Relaxed surfaces of Ta8ZrS (P4/nmm)

Miller indices refer to the conventional cell with roughly a = 3.3 Å, c = 33.0 Å. A slab's termination, or an adsorbate's site, needn't be the most stable one. Unless it was free, the lattice is the bulk crystal's, which may come from another functional.

A (001) slab (2 S, 16 Ta and 2 Zr atoms), relaxed in r2SCAN:
20
Lattice="3.3788 0 0 0 3.3788 0 0 0 44.4851" pbc="T T F"
S 2.534 2.534 7.47
Zr 0.845 0.845 8.393
Ta 2.534 2.534 10.228
Ta 0.845 0.845 11.78
Ta 2.534 2.534 13.397
Ta 0.845 0.845 15.006
Ta 2.534 2.534 16.606
Ta 0.845 0.845 18.214
Ta 2.534 2.534 19.827
Ta 0.845 0.845 21.439
Ta 2.534 2.534 23.046
Ta 0.845 0.845 24.658
Ta 2.534 2.534 26.272
Ta 0.845 0.845 27.879
Ta 2.534 2.534 29.479
Ta 0.845 0.845 31.088
Ta 2.534 2.534 32.705
Ta 0.845 0.845 34.257
Zr 2.534 2.534 36.092
S 0.845 0.845 37.015
